Relaxed structures from a DFT study of an adatom of O on free-standing monolayer WSe2 (2H) under 2% biaxial compression

They can include metastable forms and reference structures, such as a clean host or a free molecule. Learned potentials proposed many of the starting structures, and made any amorphous part.

A slab (OSe72W36, charge +2), relaxed in r2SCAN+rVV10:
109
Lattice="19.3992 0 0 -9.6996 16.8002 0 0 0 19" pbc="T T F"
Se 0.002 1.891 7.063
Se 3.238 1.873 7.092
Se 6.471 1.868 7.097
Se 9.695 1.868 7.097
Se 12.929 1.873 7.092
Se 16.164 1.89 7.064
Se -1.616 4.678 7.094
Se 1.623 4.673 7.095
Se 4.849 4.67 7.097
Se 8.084 4.671 7.097
Se 11.317 4.669 7.097
Se 14.544 4.674 7.095
Se -3.231 7.47 7.098
Se -0.002 7.47 7.098
Se 3.233 7.471 7.096
Se 6.468 7.464 7.097
Se 9.698 7.464 7.097
Se 12.935 7.471 7.096
Se -4.849 10.265 7.097
Se -1.616 10.27 7.098
Se 1.616 10.264 7.097
Se 4.845 10.259 7.093
Se 8.084 10.265 7.094
Se 11.322 10.258 7.093
Se 6.451 13.048 7.06
Se 9.715 13.049 7.06
Se -6.459 13.065 7.094
Se -3.227 13.064 7.096
Se -0.005 13.065 7.095
Se 3.228 13.065 7.094
Se -8.056 15.857 7.059
Se -4.844 15.867 7.094
Se -1.616 15.869 7.095
Se 1.611 15.867 7.094
Se 4.823 15.858 7.059
Se 8.084 15.871 7.111
W 0.065 0.03 8.748
W 16.101 0.029 8.748
W 8.082 13.938 8.748
W 3.229 0 8.777
W 6.467 -0.001 8.788
W 9.7 0 8.788
W 12.936 0 8.777
W -1.617 2.801 8.775
W 1.608 2.799 8.778
W 4.855 2.801 8.786
W 8.083 2.808 8.789
W 11.312 2.8 8.786
W 14.56 2.8 8.778
W 0.006 5.601 8.787
W 3.234 5.608 8.789
W 6.465 5.597 8.79
W 9.702 5.598 8.79
W 12.931 5.608 8.789
W 16.162 5.6 8.787
W -4.846 8.399 8.79
W -1.617 8.407 8.79
W 1.614 8.399 8.79
W 4.853 8.397 8.788
W 8.083 8.402 8.786
W 11.315 8.396 8.789
W -6.467 11.201 8.785
W -3.235 11.198 8.79
W 0.004 11.199 8.79
W 3.234 11.2 8.785
W 6.458 11.204 8.778
W 9.71 11.205 8.778
W -4.842 14 8.785
W -1.617 14.007 8.789
W 1.609 13.999 8.784
W 4.862 14.004 8.77
W 11.306 14.003 8.771
Se 8.085 15.878 10.298
Se -0.004 1.864 10.473
Se 3.231 1.868 10.47
Se 6.468 1.867 10.479
Se 9.698 1.867 10.48
Se 12.936 1.868 10.47
Se 16.17 1.863 10.473
Se -1.616 4.665 10.472
Se 1.619 4.663 10.476
Se 4.848 4.666 10.48
Se 8.084 4.671 10.483
Se 11.319 4.666 10.48
Se 14.547 4.664 10.476
Se -3.231 7.465 10.481
Se -0.002 7.466 10.481
Se 3.234 7.471 10.483
Se 6.469 7.467 10.48
Se 9.697 7.467 10.48
Se 12.934 7.471 10.483
Se -4.853 10.268 10.481
Se -1.616 10.271 10.483
Se 1.62 10.268 10.481
Se 4.851 10.268 10.476
Se 8.084 10.274 10.468
Se 11.316 10.267 10.476
Se -6.472 13.073 10.468
Se -3.232 13.067 10.481
Se -0.001 13.068 10.481
Se 3.241 13.074 10.467
Se 6.47 13.069 10.472
Se 9.697 13.069 10.472
Se -8.082 15.863 10.473
Se -4.854 15.868 10.474
Se -1.616 15.87 10.482
Se 1.622 15.868 10.474
Se 4.849 15.864 10.473
O 8.087 15.897 11.941

A slab (OSe72W36, charge +1, net moment 1 μB), relaxed in r2SCAN+rVV10:
109
Lattice="19.3992 0 0 -9.6996 16.8002 0 0 0 19" pbc="T T F"
Se 0.003 1.89 7.058
Se 3.237 1.87 7.086
Se 6.469 1.867 7.089
Se 9.696 1.868 7.089
Se 12.93 1.87 7.087
Se 16.162 1.889 7.058
Se -1.616 4.676 7.087
Se 1.621 4.673 7.087
Se 4.85 4.669 7.089
Se 8.084 4.669 7.09
Se 11.316 4.668 7.09
Se 14.545 4.674 7.086
Se -3.232 7.469 7.09
Se -0.001 7.47 7.09
Se 3.233 7.469 7.09
Se 6.467 7.464 7.089
Se 9.699 7.465 7.09
Se 12.934 7.469 7.09
Se -4.849 10.265 7.09
Se -1.616 10.268 7.091
Se 1.615 10.264 7.089
Se 4.845 10.26 7.086
Se 8.084 10.265 7.088
Se 11.321 10.259 7.086
Se 6.45 13.05 7.056
Se -6.46 13.064 7.087
Se -3.229 13.064 7.089
Se -0.004 13.065 7.089
Se 3.228 13.064 7.088
Se 9.715 13.051 7.057
Se -8.059 15.858 7.056
Se -4.844 15.867 7.086
Se -1.616 15.867 7.089
Se 1.61 15.866 7.086
Se 4.826 15.859 7.056
Se 8.084 15.868 7.106
W 0.059 0.031 8.744
W 16.108 0.028 8.745
W 8.081 13.939 8.745
W 6.467 -0.001 8.779
W 9.7 0.001 8.78
W 1.609 2.801 8.771
W 4.853 2.801 8.778
W 8.082 2.803 8.781
W 11.314 2.799 8.778
W 14.558 2.803 8.771
W 17.782 2.798 8.766
W 0.004 5.602 8.778
W 3.234 5.604 8.78
W 6.466 5.598 8.781
W 9.701 5.6 8.781
W 12.931 5.604 8.78
W 16.162 5.6 8.778
W -4.847 8.4 8.781
W -1.617 8.403 8.781
W 1.615 8.399 8.781
W 4.852 8.398 8.78
W 8.082 8.4 8.778
W 11.316 8.397 8.78
W -3.234 11.199 8.781
W 0.002 11.2 8.781
W 3.232 11.198 8.777
W 6.459 11.203 8.771
W 9.709 11.205 8.771
W 12.932 11.198 8.777
W -4.844 14.001 8.777
W -1.617 14.002 8.781
W 1.611 14 8.777
W 4.859 14.004 8.764
W 11.309 14.002 8.764
W -6.469 16.796 8.77
W 3.234 16.795 8.771
Se 8.086 15.872 10.298
Se -0.003 1.866 10.465
Se 3.231 1.866 10.46
Se 6.466 1.866 10.47
Se 9.699 1.867 10.47
Se 12.937 1.866 10.46
Se 16.168 1.865 10.464
Se -1.616 4.663 10.461
Se 1.618 4.664 10.467
Se 4.848 4.666 10.47
Se 8.084 4.668 10.472
Se 11.317 4.665 10.471
Se 14.548 4.665 10.468
Se -3.232 7.465 10.471
Se -0.001 7.466 10.471
Se 3.234 7.468 10.472
Se 6.468 7.467 10.471
Se 9.698 7.468 10.471
Se 12.934 7.468 10.472
Se -4.852 10.268 10.471
Se -1.616 10.269 10.472
Se 1.619 10.267 10.471
Se 4.85 10.268 10.467
Se 8.084 10.273 10.46
Se 11.315 10.267 10.468
Se -6.471 13.071 10.46
Se -3.233 13.067 10.471
Se 0 13.067 10.471
Se 3.24 13.071 10.459
Se 6.467 13.068 10.465
Se 9.698 13.069 10.464
Se -8.083 15.864 10.465
Se -4.853 15.868 10.466
Se -1.616 15.868 10.471
Se 1.619 15.867 10.466
Se 4.85 15.865 10.465
O 8.091 15.883 11.944

A slab (OSe72W36), relaxed in r2SCAN+rVV10:
109
Lattice="19.3992 0 0 -9.6996 16.8002 0 0 0 19" pbc="T T F"
Se 0.005 1.888 7.053
Se 3.235 1.867 7.081
Se 6.468 1.867 7.082
Se 9.698 1.867 7.082
Se 12.931 1.867 7.082
Se 16.161 1.888 7.053
Se -1.616 4.673 7.081
Se 1.62 4.673 7.079
Se 4.851 4.667 7.082
Se 8.083 4.666 7.085
Se 11.315 4.667 7.082
Se 14.546 4.673 7.079
Se -3.233 7.469 7.082
Se 0 7.469 7.082
Se 3.233 7.467 7.084
Se 6.467 7.465 7.082
Se 9.7 7.465 7.083
Se 12.934 7.467 7.084
Se -4.847 10.265 7.082
Se -1.616 10.266 7.085
Se 1.615 10.265 7.082
Se 4.847 10.261 7.079
Se 8.083 10.265 7.082
Se 11.32 10.261 7.079
Se -6.461 13.063 7.081
Se -3.231 13.065 7.082
Se -0.002 13.065 7.082
Se 3.228 13.063 7.081
Se 6.45 13.052 7.054
Se 9.716 13.052 7.054
Se -8.062 15.86 7.053
Se -4.843 15.866 7.079
Se -1.616 15.866 7.084
Se 1.61 15.866 7.079
Se 4.829 15.86 7.054
Se 8.083 15.867 7.101
W 0.052 0.03 8.741
W 16.114 0.03 8.742
W 8.083 13.941 8.742
W 6.467 0 8.772
W 9.699 0 8.772
W 1.61 2.804 8.764
W 4.852 2.8 8.77
W 8.083 2.799 8.773
W 11.315 2.801 8.771
W 14.556 2.804 8.764
W 17.783 2.794 8.758
W -3.236 5.602 8.77
W 0.003 5.602 8.769
W 3.235 5.6 8.772
W 6.466 5.6 8.773
W 9.7 5.6 8.773
W 12.932 5.6 8.772
W -4.848 8.4 8.773
W -1.616 8.399 8.773
W 1.616 8.4 8.773
W 4.851 8.399 8.772
W 8.083 8.398 8.771
W 11.316 8.399 8.772
W -6.465 11.196 8.77
W -3.233 11.2 8.773
W 0.001 11.2 8.773
W 3.233 11.196 8.77
W 6.46 11.204 8.764
W 9.707 11.204 8.764
W -4.846 14.001 8.769
W -1.616 13.998 8.773
W 1.613 14.001 8.77
W 4.855 14.003 8.758
W 11.312 14.003 8.758
W -6.466 16.792 8.764
W 3.233 16.792 8.764
Se 8.084 15.868 10.298
Se -0.001 1.867 10.457
Se 3.23 1.864 10.451
Se 6.465 1.866 10.461
Se 9.701 1.866 10.462
Se 12.937 1.864 10.452
Se 16.168 1.867 10.457
Se -1.616 4.661 10.451
Se 1.617 4.665 10.459
Se 4.85 4.665 10.462
Se 8.083 4.666 10.462
Se 11.317 4.665 10.462
Se 14.55 4.665 10.459
Se -3.233 7.465 10.463
Se 0 7.465 10.462
Se 3.234 7.466 10.461
Se 6.468 7.467 10.462
Se 9.699 7.467 10.462
Se 12.933 7.466 10.462
Se -4.85 10.267 10.463
Se -1.616 10.266 10.462
Se 1.618 10.267 10.463
Se 4.851 10.267 10.46
Se 8.083 10.271 10.452
Se 11.316 10.267 10.46
Se -6.471 13.069 10.451
Se -3.234 13.067 10.462
Se 0.001 13.067 10.462
Se 3.238 13.069 10.452
Se 6.465 13.068 10.457
Se 9.701 13.068 10.457
Se -8.083 15.865 10.457
Se -4.851 15.867 10.459
Se -1.617 15.867 10.461
Se 1.618 15.867 10.459
Se 4.85 15.865 10.457
O 8.085 15.869 11.947

A slab (OSe72W36), relaxed in HSE06:
109
Lattice="19.3288 0 0 -9.6644 16.7392 0 0 0 19" pbc="T T F"
Se 0.005 1.881 7.059
Se 3.224 1.861 7.084
Se 6.445 1.861 7.085
Se 9.663 1.861 7.085
Se 12.884 1.861 7.084
Se 16.103 1.881 7.059
Se 8.054 4.65 7.088
Se -1.61 4.656 7.084
Se 1.614 4.656 7.082
Se 4.834 4.651 7.085
Se 11.274 4.651 7.085
Se 14.494 4.657 7.082
Se -3.221 7.443 7.086
Se 0 7.443 7.086
Se 3.221 7.44 7.087
Se 6.443 7.438 7.085
Se 9.665 7.438 7.085
Se 12.887 7.44 7.087
Se -4.829 10.228 7.086
Se -1.611 10.23 7.089
Se 1.608 10.228 7.086
Se 4.828 10.224 7.082
Se 8.054 10.228 7.084
Se 11.28 10.224 7.082
Se -6.437 13.017 7.084
Se -3.219 13.018 7.086
Se -0.002 13.018 7.086
Se 3.216 13.016 7.084
Se 6.428 13.005 7.058
Se 9.68 13.005 7.058
Se -8.033 15.803 7.059
Se -4.825 15.809 7.082
Se -1.611 15.808 7.087
Se 1.604 15.809 7.082
Se 4.812 15.803 7.058
Se 8.054 15.81 7.105
W 0.049 0.028 8.744
W 16.059 0.028 8.744
W 8.054 13.893 8.744
W 6.444 0.001 8.771
W 9.664 0.001 8.771
W 1.605 2.795 8.764
W 4.834 2.791 8.77
W 8.054 2.79 8.772
W 11.274 2.791 8.77
W 14.503 2.795 8.763
W 17.718 2.785 8.758
W -3.224 5.582 8.769
W 0.003 5.582 8.769
W 3.223 5.58 8.771
W 6.443 5.58 8.772
W 9.665 5.58 8.772
W 12.885 5.58 8.771
W -4.831 8.37 8.773
W -1.61 8.369 8.773
W 1.61 8.37 8.773
W 4.833 8.369 8.771
W 8.054 8.368 8.769
W 11.275 8.369 8.771
W -6.442 11.156 8.769
W -3.222 11.16 8.773
W 0.001 11.16 8.773
W 3.221 11.156 8.769
W 6.436 11.162 8.763
W 9.672 11.163 8.763
W -1.611 13.948 8.773
W -4.828 13.951 8.769
W 1.607 13.951 8.769
W 4.837 13.952 8.758
W 11.271 13.952 8.758
W -6.442 16.732 8.764
W 3.22 16.732 8.763
Se 8.054 15.809 10.301
Se 3.218 1.858 10.448
Se 12.889 1.858 10.447
Se -1.611 4.645 10.448
Se 8.054 10.234 10.447
Se -6.447 13.022 10.447
Se 3.226 13.022 10.447
Se 0 1.863 10.453
Se 6.442 1.86 10.457
Se 9.666 1.86 10.457
Se 16.108 1.863 10.452
Se 1.611 4.649 10.455
Se 4.832 4.649 10.457
Se 11.276 4.649 10.457
Se 14.497 4.649 10.455
Se 8.054 4.65 10.457
Se -3.221 7.439 10.458
Se 0 7.439 10.458
Se 3.222 7.44 10.457
Se 6.444 7.441 10.457
Se 9.664 7.441 10.457
Se 12.886 7.44 10.457
Se -4.833 10.23 10.458
Se -1.611 10.23 10.458
Se 1.612 10.23 10.458
Se 4.833 10.23 10.455
Se 11.275 10.23 10.455
Se -3.222 13.02 10.458
Se 0.001 13.02 10.458
Se 6.441 13.019 10.452
Se 9.667 13.019 10.452
Se -8.051 15.808 10.453
Se -4.833 15.81 10.455
Se -1.611 15.81 10.457
Se 1.611 15.81 10.455
Se 4.83 15.808 10.452
O 8.053 15.808 11.942

A slab (OSe72W36, charge -1, net moment 1 μB), relaxed in r2SCAN+rVV10:
109
Lattice="19.3992 0 0 -9.6996 16.8002 0 0 0 19" pbc="T T F"
Se 0 1.866 7.011
Se 3.235 1.866 7.018
Se 6.467 1.867 7.018
Se 9.7 1.867 7.018
Se 12.932 1.866 7.018
Se 16.167 1.866 7.011
Se -1.616 4.663 7.016
Se 1.615 4.666 7.018
Se 4.852 4.665 7.019
Se 8.083 4.666 7.018
Se 11.315 4.665 7.018
Se 14.552 4.667 7.018
Se -3.233 7.467 7.018
Se 0.001 7.467 7.018
Se 3.233 7.466 7.02
Se 6.468 7.465 7.019
Se 9.699 7.465 7.019
Se 12.934 7.466 7.02
Se -4.848 10.265 7.018
Se -1.616 10.266 7.017
Se 1.616 10.265 7.018
Se 4.849 10.267 7.018
Se 8.084 10.265 7.018
Se 11.318 10.267 7.018
Se -6.468 13.067 7.016
Se -3.231 13.065 7.018
Se -0.001 13.065 7.018
Se 3.236 13.067 7.016
Se 6.466 13.066 7.01
Se 9.701 13.066 7.011
Se -8.082 15.866 7.011
Se -4.849 15.863 7.017
Se -1.616 15.866 7.02
Se 1.617 15.863 7.017
Se 4.85 15.866 7.011
Se 8.084 15.865 6.964
W 3.238 0.002 8.706
W 6.466 -0.001 8.707
W 9.701 -0.001 8.707
W 12.929 0.002 8.706
W 1.621 2.8 8.706
W 4.851 2.799 8.708
W 8.083 2.801 8.709
W 11.316 2.799 8.708
W 14.545 2.801 8.706
W 17.783 2.796 8.702
W -3.229 5.599 8.707
W -0.003 5.599 8.707
W 3.233 5.598 8.708
W 6.469 5.598 8.709
W 9.698 5.598 8.709
W 12.934 5.598 8.708
W -4.848 8.4 8.708
W -1.616 8.402 8.708
W 1.616 8.4 8.708
W 4.851 8.4 8.708
W 8.083 8.399 8.708
W 11.316 8.4 8.708
W -6.464 11.202 8.707
W -3.23 11.198 8.708
W -0.002 11.198 8.708
W 3.232 11.202 8.707
W 6.468 11.195 8.706
W 9.699 11.195 8.706
W -8.085 14.001 8.702
W -4.851 13.996 8.707
W -1.616 13.998 8.708
W 1.619 13.996 8.707
W 4.853 14.001 8.702
W 8.083 14.026 8.695
W 6.492 16.785 8.696
W 9.675 16.785 8.696
Se -0.001 1.861 10.395
Se 3.233 1.865 10.395
Se 6.466 1.867 10.398
Se 9.701 1.867 10.398
Se 12.934 1.865 10.395
Se 16.168 1.861 10.395
Se -1.616 4.657 10.395
Se 1.614 4.664 10.397
Se 4.851 4.664 10.398
Se 8.083 4.666 10.399
Se 11.316 4.664 10.398
Se 14.553 4.664 10.397
Se -3.232 7.466 10.398
Se 0 7.466 10.398
Se 3.234 7.466 10.395
Se 6.468 7.466 10.398
Se 9.699 7.466 10.398
Se 12.933 7.465 10.395
Se -4.849 10.266 10.398
Se -1.616 10.266 10.398
Se 1.617 10.266 10.398
Se 4.85 10.269 10.396
Se 8.084 10.267 10.395
Se 11.317 10.269 10.396
Se -6.473 13.07 10.395
Se -3.233 13.065 10.397
Se 0.001 13.065 10.397
Se 3.241 13.07 10.395
Se 6.47 13.069 10.395
Se 9.697 13.069 10.394
Se -8.087 15.867 10.394
Se -4.851 15.864 10.397
Se -1.616 15.866 10.395
Se 1.619 15.864 10.397
Se 4.855 15.867 10.394
Se 8.084 15.865 10.366
O 8.084 15.86 12.036

A slab (OSe72W36, charge -2), relaxed in r2SCAN+rVV10:
109
Lattice="19.3992 0 0 -9.6996 16.8002 0 0 0 19" pbc="T T F"
Se 8.083 15.865 6.834
Se 0.002 1.839 6.994
Se 16.165 1.84 6.994
Se 3.238 1.868 6.973
Se 6.467 1.866 6.973
Se 9.7 1.866 6.973
Se 12.929 1.868 6.973
Se -1.616 4.649 6.974
Se 1.61 4.663 6.971
Se 4.85 4.665 6.973
Se 8.083 4.665 6.974
Se 11.316 4.665 6.973
Se 14.556 4.663 6.971
Se -3.232 7.463 6.975
Se 0 7.463 6.975
Se 3.234 7.465 6.976
Se 6.467 7.466 6.973
Se 9.7 7.466 6.973
Se 12.933 7.465 6.976
Se -4.851 10.267 6.975
Se -1.616 10.265 6.973
Se 1.618 10.267 6.975
Se 4.849 10.272 6.971
Se 8.083 10.262 6.973
Se 11.318 10.272 6.971
Se -6.48 13.074 6.974
Se -3.235 13.066 6.975
Se 0.003 13.066 6.975
Se 3.248 13.074 6.974
Se 6.489 13.078 6.993
Se 9.678 13.078 6.993
Se -8.104 15.88 6.994
Se -4.854 15.861 6.97
Se -1.616 15.866 6.976
Se 1.622 15.861 6.97
Se 4.872 15.88 6.994
W 3.253 0.014 8.666
W 12.914 0.014 8.666
W 1.64 2.807 8.667
W 4.852 2.8 8.663
W 8.083 2.798 8.663
W 11.315 2.8 8.663
W 14.527 2.807 8.667
W 17.783 2.792 8.666
W -3.227 5.594 8.664
W -0.005 5.594 8.664
W 3.229 5.595 8.662
W 6.467 5.599 8.663
W 9.7 5.599 8.663
W 12.938 5.595 8.662
W -4.848 8.399 8.662
W -1.616 8.4 8.663
W 1.616 8.399 8.662
W 4.85 8.404 8.662
W 8.083 8.397 8.663
W 11.316 8.404 8.662
W -6.467 11.206 8.664
W -3.231 11.198 8.662
W -0.001 11.198 8.663
W 3.234 11.206 8.664
W 6.471 11.176 8.666
W 9.696 11.176 8.666
W -4.856 13.996 8.664
W -1.616 13.998 8.662
W 1.624 13.996 8.664
W 4.855 14.002 8.666
W 11.312 14.002 8.666
W 8.084 14.128 8.672
W 6.58 16.733 8.672
W 9.587 16.733 8.672
W -3.238 16.796 8.662
W 0.006 16.796 8.662
Se 0.006 1.848 10.348
Se 16.161 1.848 10.348
Se 3.234 7.465 10.347
Se 12.933 7.465 10.347
Se 6.484 13.069 10.348
Se 9.683 13.069 10.348
Se -8.094 15.879 10.347
Se -1.616 15.866 10.347
Se 4.862 15.879 10.347
Se 3.24 1.869 10.356
Se 6.467 1.866 10.353
Se 9.7 1.866 10.353
Se 12.927 1.869 10.356
Se -1.616 4.651 10.356
Se 1.612 4.665 10.358
Se 4.851 4.665 10.353
Se 8.083 4.665 10.35
Se 11.316 4.665 10.353
Se 14.555 4.665 10.358
Se -3.232 7.464 10.351
Se -0.001 7.464 10.351
Se 6.467 7.465 10.352
Se 9.7 7.465 10.352
Se -4.85 10.267 10.351
Se -1.616 10.265 10.351
Se 1.618 10.267 10.351
Se 4.848 10.27 10.357
Se 8.083 10.26 10.356
Se 11.319 10.27 10.357
Se -6.478 13.073 10.356
Se -3.234 13.065 10.351
Se 0.002 13.065 10.351
Se 3.246 13.073 10.356
Se -4.852 15.861 10.358
Se 1.619 15.861 10.358
Se 8.083 15.864 10.478
O 8.082 15.856 12.166

A slab (OSe72W36), relaxed in r2SCAN+rVV10:
109
Lattice="19.3992 0 0 -9.6996 16.8002 0 0 0 19" pbc="T T F"
Se 8.098 15.864 6.635
Se 0.018 1.869 6.842
Se 16.157 1.874 6.832
Se 6.484 13.048 6.83
Se 9.696 13.052 6.846
Se -8.067 15.877 6.839
Se 3.248 1.874 6.897
Se 6.472 1.869 6.926
Se 9.699 1.869 6.928
Se 12.923 1.885 6.885
Se -1.613 4.679 6.884
Se 1.625 4.668 6.905
Se 4.857 4.67 6.928
Se 8.086 4.668 6.936
Se 11.314 4.672 6.929
Se 14.547 4.664 6.913
Se -3.234 7.467 6.918
Se 0.004 7.468 6.917
Se 3.24 7.465 6.924
Se 6.47 7.463 6.928
Se 9.702 7.463 6.931
Se 12.932 7.464 6.928
Se -4.847 10.262 6.919
Se -1.616 10.265 6.92
Se 1.616 10.26 6.914
Se 4.855 10.264 6.909
Se 8.087 10.252 6.9
Se 11.317 10.261 6.908
Se -6.455 13.059 6.884
Se -3.229 13.065 6.915
Se -0.002 13.065 6.918
Se 3.218 13.053 6.869
Se -4.845 15.869 6.905
Se -1.62 15.869 6.921
Se 1.601 15.865 6.889
Se 4.842 15.877 6.873
W 17.782 2.779 8.534
W 4.87 13.966 8.527
W 11.302 14.013 8.535
W 8.081 14.101 8.459
W 9.625 16.748 8.457
W 6.591 16.771 8.452
W 3.213 0.001 8.573
W 6.46 -0.001 8.609
W 12.912 0.024 8.563
W 1.61 2.78 8.573
W 4.848 2.797 8.609
W 8.084 2.799 8.621
W 11.33 2.799 8.608
W 14.565 2.766 8.575
W -3.225 5.587 8.594
W 0.001 5.587 8.592
W 3.231 5.594 8.61
W 6.468 5.601 8.623
W 9.703 5.6 8.624
W 12.938 5.593 8.614
W -4.849 8.397 8.611
W -1.615 8.396 8.607
W 1.621 8.398 8.608
W 4.856 8.407 8.611
W 8.085 8.406 8.612
W 11.317 8.407 8.614
W -3.233 11.201 8.607
W 0.005 11.198 8.605
W 3.238 11.211 8.589
W 6.486 11.226 8.574
W 9.69 11.217 8.577
W 12.926 11.208 8.593
W -4.859 14.001 8.591
W -1.618 14.002 8.607
W 1.636 14.006 8.586
W 0.007 16.792 8.606
O 8.098 15.871 9.501
Se 4.94 15.878 10.126
Se -0.04 1.773 10.211
Se 16.222 1.77 10.223
Se 6.529 13.153 10.221
Se 9.642 13.155 10.212
Se -8.18 15.875 10.214
Se 3.21 1.851 10.276
Se 6.46 1.861 10.303
Se 9.712 1.859 10.299
Se 12.959 1.851 10.283
Se -1.612 4.62 10.262
Se 1.603 4.635 10.281
Se 14.57 4.628 10.28
Se 4.843 4.661 10.304
Se 8.085 4.665 10.313
Se 11.326 4.66 10.306
Se -3.229 7.45 10.293
Se 0.002 7.451 10.29
Se 3.236 7.467 10.298
Se 6.468 7.478 10.306
Se 9.702 7.477 10.307
Se 12.936 7.465 10.302
Se -4.859 10.274 10.291
Se -1.614 10.266 10.296
Se 1.63 10.273 10.29
Se 4.87 10.3 10.278
Se 8.085 10.298 10.279
Se 11.3 10.297 10.284
Se -6.504 13.09 10.262
Se -3.244 13.072 10.29
Se 0.018 13.074 10.285
Se 3.273 13.085 10.265
Se -4.883 15.867 10.28
Se -1.617 15.866 10.297
Se 1.645 15.867 10.283
Se 4.96 15.868 12.365

A slab (OSe72W36), relaxed in HSE06:
109
Lattice="19.3288 0 0 -9.6644 16.7392 0 0 0 19" pbc="T T F"
Se 8.068 15.807 6.636
Se 0.018 1.861 6.833
Se 16.099 1.865 6.825
Se 6.461 13.003 6.824
Se 9.661 13.007 6.836
Se -8.038 15.819 6.829
Se 3.236 1.866 6.882
Se 6.45 1.863 6.909
Se 9.665 1.862 6.912
Se 12.877 1.876 6.874
Se 14.496 4.646 6.899
Se -1.606 4.661 6.871
Se 1.62 4.651 6.891
Se 4.84 4.653 6.911
Se 8.057 4.651 6.919
Se 11.274 4.655 6.913
Se -3.221 7.44 6.903
Se 0.005 7.441 6.902
Se 3.229 7.439 6.909
Se 6.447 7.437 6.912
Se 9.668 7.437 6.915
Se 12.886 7.437 6.912
Se -4.829 10.225 6.903
Se -1.609 10.228 6.904
Se 1.611 10.224 6.9
Se 4.839 10.228 6.895
Se 8.058 10.217 6.887
Se 11.276 10.224 6.894
Se -6.431 13.012 6.87
Se -3.216 13.018 6.9
Se 0 13.018 6.903
Se 3.209 13.007 6.86
Se -4.827 15.812 6.891
Se -1.613 15.811 6.905
Se 1.598 15.808 6.878
Se 4.827 15.82 6.865
W 6.563 16.71 8.448
W 9.593 16.688 8.448
W 17.719 2.77 8.521
W 4.852 13.92 8.519
W 8.054 14.049 8.451
W 11.263 13.961 8.521
W 3.203 0.002 8.556
W 6.437 0 8.589
W 12.869 0.022 8.551
W 1.606 2.771 8.556
W 4.831 2.787 8.589
W 8.056 2.789 8.6
W 11.288 2.79 8.59
W 14.512 2.758 8.56
W -3.212 5.568 8.576
W 0.002 5.568 8.573
W 3.221 5.575 8.591
W 6.446 5.581 8.602
W 9.668 5.581 8.604
W 12.892 5.573 8.594
W -4.83 8.367 8.592
W -1.608 8.366 8.588
W 1.616 8.368 8.589
W 4.839 8.377 8.592
W 8.056 8.376 8.593
W 11.276 8.376 8.594
W -6.448 11.167 8.575
W -3.221 11.16 8.588
W 0.005 11.157 8.587
W 3.227 11.17 8.572
W 6.464 11.184 8.559
W 9.656 11.176 8.56
W -4.84 13.951 8.573
W -1.611 13.951 8.588
W 1.63 13.955 8.571
W 0.007 16.732 8.587
O 8.071 15.813 9.487
Se 4.917 15.822 10.12
Se -0.036 1.771 10.194
Se 16.161 1.77 10.207
Se -1.605 4.606 10.242
Se -6.476 13.041 10.242
Se 3.259 13.036 10.248
Se 6.505 13.1 10.206
Se 9.612 13.102 10.196
Se -8.144 15.817 10.197
Se 3.201 1.846 10.254
Se 12.91 1.847 10.264
Se 6.437 1.855 10.279
Se 9.676 1.853 10.276
Se 1.599 4.62 10.259
Se 4.827 4.644 10.28
Se 8.056 4.649 10.288
Se 11.285 4.645 10.283
Se 14.517 4.614 10.259
Se -3.217 7.424 10.27
Se 0.003 7.425 10.268
Se 3.225 7.44 10.275
Se 6.446 7.45 10.282
Se 9.667 7.45 10.283
Se 12.89 7.439 10.279
Se -4.84 10.237 10.269
Se -1.608 10.229 10.273
Se 1.624 10.235 10.268
Se 4.853 10.261 10.257
Se 8.057 10.258 10.259
Se 11.261 10.259 10.262
Se -3.231 13.025 10.268
Se 0.017 13.026 10.264
Se -4.863 15.81 10.258
Se -1.611 15.809 10.274
Se 1.637 15.81 10.263
Se 4.912 15.818 12.364
